Relaxed structures from a DFT study of NH2N adsorbed on Cu(111)

They can include metastable forms and reference structures, such as a clean host or a free molecule. Learned potentials proposed many of the starting structures, and made any amorphous part.

A slab (Cu64H2N2), relaxed in rev-vdW-DF2 with the first 32 atoms held:
68
Lattice="10.2041 0 0 -5.102 8.837 0 0 0 22.5" pbc="T T F"
Cu 1.276 0.736 6
Cu 3.826 0.736 6
Cu 6.378 0.736 6
Cu 8.929 0.736 6
Cu 0 2.946 6
Cu 2.551 2.946 6
Cu 5.102 2.946 6
Cu 7.653 2.946 6
Cu -1.276 5.155 6
Cu 1.275 5.155 6
Cu 3.826 5.155 6
Cu 6.378 5.155 6
Cu -2.551 7.364 6
Cu 0 7.364 6
Cu 2.551 7.364 6
Cu 5.102 7.364 6
Cu 0 0 8.083
Cu 2.551 0 8.083
Cu 5.102 0 8.083
Cu 7.653 0 8.083
Cu -1.276 2.209 8.083
Cu 1.275 2.209 8.083
Cu 3.826 2.209 8.083
Cu 6.378 2.209 8.083
Cu -2.551 4.418 8.083
Cu 0 4.418 8.083
Cu 2.551 4.418 8.083
Cu 5.102 4.418 8.083
Cu -3.827 6.628 8.083
Cu -1.276 6.628 8.083
Cu 1.276 6.628 8.083
Cu 3.826 6.628 8.083
Cu 5.071 1.493 10.142
Cu 7.625 1.491 10.138
Cu 6.35 3.702 10.139
Cu -2.582 5.905 10.139
Cu -0.03 5.906 10.138
Cu 2.527 5.907 10.149
Cu 5.081 5.903 10.134
Cu -1.308 8.117 10.142
Cu 3.801 8.113 10.149
Cu -0.019 1.489 10.16
Cu 2.511 1.496 10.164
Cu -1.285 3.687 10.167
Cu 1.252 3.69 10.16
Cu 3.78 3.695 10.178
Cu -3.861 8.134 10.178
Cu 1.245 8.118 10.151
Cu 3.815 0.743 12.182
Cu 8.852 0.734 12.184
Cu 6.34 0.76 12.216
Cu 5.09 2.971 12.207
Cu 7.611 2.967 12.207
Cu -1.315 5.18 12.207
Cu 1.239 5.222 12.184
Cu 3.809 5.202 12.205
Cu 6.348 5.172 12.215
Cu -2.579 7.362 12.207
Cu -0.04 7.385 12.216
Cu 2.509 7.388 12.221
Cu 5.053 7.356 12.205
Cu 1.213 0.66 12.294
Cu -0.059 2.979 12.275
Cu 2.586 3.038 12.294
N 1.352 2.165 13.471
N 1.273 2.21 14.808
H 0.577 1.61 15.255
H 1.446 3.111 15.256

A slab (Cu64H2N2), relaxed in rev-vdW-DF2 with the first 32 atoms held:
68
Lattice="10.2041 0 0 -5.102 8.837 0 0 0 22.5" pbc="T T F"
Cu 1.276 0.736 6
Cu 3.826 0.736 6
Cu 6.378 0.736 6
Cu 8.929 0.736 6
Cu 0 2.946 6
Cu 2.551 2.946 6
Cu 5.102 2.946 6
Cu 7.653 2.946 6
Cu -1.276 5.155 6
Cu 1.275 5.155 6
Cu 3.826 5.155 6
Cu 6.378 5.155 6
Cu -2.551 7.364 6
Cu 0 7.364 6
Cu 2.551 7.364 6
Cu 5.102 7.364 6
Cu 0 0 8.083
Cu 2.551 0 8.083
Cu 5.102 0 8.083
Cu 7.653 0 8.083
Cu -1.276 2.209 8.083
Cu 1.275 2.209 8.083
Cu 3.826 2.209 8.083
Cu 6.378 2.209 8.083
Cu -2.551 4.418 8.083
Cu 0 4.418 8.083
Cu 2.551 4.418 8.083
Cu 5.102 4.418 8.083
Cu -3.827 6.628 8.083
Cu -1.276 6.628 8.083
Cu 1.276 6.628 8.083
Cu 3.826 6.628 8.083
Cu 2.523 1.492 10.139
Cu -1.299 3.698 10.149
Cu 1.255 3.694 10.134
Cu 3.796 3.696 10.139
Cu 6.348 3.697 10.138
Cu -0.026 5.904 10.149
Cu 5.069 5.908 10.142
Cu -3.857 8.121 10.142
Cu -1.303 8.119 10.138
Cu -0.046 1.486 10.178
Cu 5.093 1.478 10.167
Cu 7.63 1.481 10.16
Cu -2.582 5.909 10.151
Cu 2.517 5.925 10.178
Cu 1.257 8.117 10.16
Cu 3.786 8.124 10.164
Cu 1.264 0.762 12.207
Cu 3.785 0.758 12.208
Cu -0.017 2.993 12.205
Cu 2.521 2.963 12.215
Cu 5.063 2.971 12.208
Cu 7.617 3.013 12.184
Cu 1.226 5.146 12.205
Cu -1.318 5.179 12.221
Cu 3.799 5.152 12.207
Cu 6.338 5.176 12.216
Cu -2.589 7.388 12.216
Cu -0.076 7.362 12.184
Cu 5.091 7.371 12.182
Cu 6.32 0.77 12.273
Cu 8.964 0.829 12.293
Cu 2.488 7.287 12.295
N 2.629 8.793 13.471
N 7.65 0.007 14.806
H 7.822 0.909 15.252
H 1.857 8.241 15.257

A slab (Cu64H2N2), relaxed in rev-vdW-DF2 with the first 32 atoms held:
68
Lattice="10.2041 0 0 -5.102 8.837 0 0 0 22.5" pbc="T T F"
Cu 1.276 0.736 6
Cu 3.826 0.736 6
Cu 6.378 0.736 6
Cu 8.929 0.736 6
Cu 0 2.946 6
Cu 2.551 2.946 6
Cu 5.102 2.946 6
Cu 7.653 2.946 6
Cu -1.276 5.155 6
Cu 1.275 5.155 6
Cu 3.826 5.155 6
Cu 6.378 5.155 6
Cu -2.551 7.364 6
Cu 0 7.364 6
Cu 2.551 7.364 6
Cu 5.102 7.364 6
Cu 0 0 8.083
Cu 2.551 0 8.083
Cu 5.102 0 8.083
Cu 7.653 0 8.083
Cu -1.276 2.209 8.083
Cu 1.275 2.209 8.083
Cu 3.826 2.209 8.083
Cu 6.378 2.209 8.083
Cu -2.551 4.418 8.083
Cu 0 4.418 8.083
Cu 2.551 4.418 8.083
Cu 5.102 4.418 8.083
Cu -3.827 6.628 8.083
Cu -1.276 6.628 8.083
Cu 1.276 6.628 8.083
Cu 3.826 6.628 8.083
Cu -0.031 1.487 10.149
Cu -1.303 3.706 10.136
Cu 3.798 3.694 10.15
Cu -2.581 5.911 10.134
Cu -0.029 5.91 10.139
Cu -3.855 8.115 10.146
Cu -1.306 8.126 10.141
Cu 1.246 8.114 10.144
Cu 2.519 1.506 10.17
Cu 5.075 1.509 10.167
Cu 7.628 1.488 10.15
Cu 1.262 3.688 10.166
Cu 6.336 3.692 10.164
Cu 2.537 5.893 10.162
Cu 5.064 5.898 10.165
Cu 3.799 8.116 10.152
Cu 1.221 0.749 12.203
Cu 3.786 0.732 12.193
Cu 6.356 0.749 12.207
Cu 8.892 0.753 12.223
Cu -0.063 2.966 12.204
Cu 7.641 2.964 12.203
Cu -1.313 5.181 12.211
Cu 1.203 5.205 12.189
Cu 6.38 5.208 12.186
Cu -2.585 7.391 12.208
Cu -0.038 7.394 12.21
Cu 2.511 7.391 12.211
Cu 5.069 7.398 12.207
Cu 2.437 2.942 12.298
Cu 5.135 2.955 12.289
Cu 3.802 5.218 12.289
N 3.785 3.597 13.498
N 3.788 3.66 14.83
H 2.913 3.905 15.298
H 4.651 3.951 15.292

A slab (Cu64H2N2), relaxed in rev-vdW-DF2 with the first 32 atoms held:
68
Lattice="10.2041 0 0 -5.102 8.837 0 0 0 22.5" pbc="T T F"
Cu 1.276 0.736 6
Cu 3.826 0.736 6
Cu 6.378 0.736 6
Cu 8.929 0.736 6
Cu 0 2.946 6
Cu 2.551 2.946 6
Cu 5.102 2.946 6
Cu 7.653 2.946 6
Cu -1.276 5.155 6
Cu 1.275 5.155 6
Cu 3.826 5.155 6
Cu 6.378 5.155 6
Cu -2.551 7.364 6
Cu 0 7.364 6
Cu 2.551 7.364 6
Cu 5.102 7.364 6
Cu 0 0 8.083
Cu 2.551 0 8.083
Cu 5.102 0 8.083
Cu 7.653 0 8.083
Cu -1.276 2.209 8.083
Cu 1.275 2.209 8.083
Cu 3.826 2.209 8.083
Cu 6.378 2.209 8.083
Cu -2.551 4.418 8.083
Cu 0 4.418 8.083
Cu 2.551 4.418 8.083
Cu 5.102 4.418 8.083
Cu -3.827 6.628 8.083
Cu -1.276 6.628 8.083
Cu 1.276 6.628 8.083
Cu 3.826 6.628 8.083
Cu -0.029 1.492 10.13
Cu 2.518 1.492 10.13
Cu -1.306 3.697 10.139
Cu 1.244 3.702 10.136
Cu 3.795 3.694 10.137
Cu 6.349 3.698 10.148
Cu -2.58 5.907 10.148
Cu 5.075 5.904 10.149
Cu -3.856 8.123 10.136
Cu 5.086 1.476 10.167
Cu 7.614 1.48 10.163
Cu -0.028 5.921 10.164
Cu 2.519 5.924 10.165
Cu -1.292 8.105 10.165
Cu 1.244 8.123 10.19
Cu 3.788 8.106 10.158
Cu 1.235 0.762 12.211
Cu 3.733 0.785 12.174
Cu 8.942 0.781 12.174
Cu -0.041 2.967 12.203
Cu 2.511 2.969 12.206
Cu 5.058 2.979 12.203
Cu 7.617 2.98 12.197
Cu 1.234 5.128 12.183
Cu -1.332 5.165 12.192
Cu 3.803 5.162 12.198
Cu 6.338 5.174 12.215
Cu -2.619 7.383 12.206
Cu 5.092 7.38 12.204
Cu 6.344 0.821 12.313
Cu -0.135 7.374 12.299
Cu 2.602 7.378 12.284
N 1.236 7.882 13.513
N 6.342 0.136 14.354
H 5.48 0.29 14.886
H 7.199 0.274 14.897
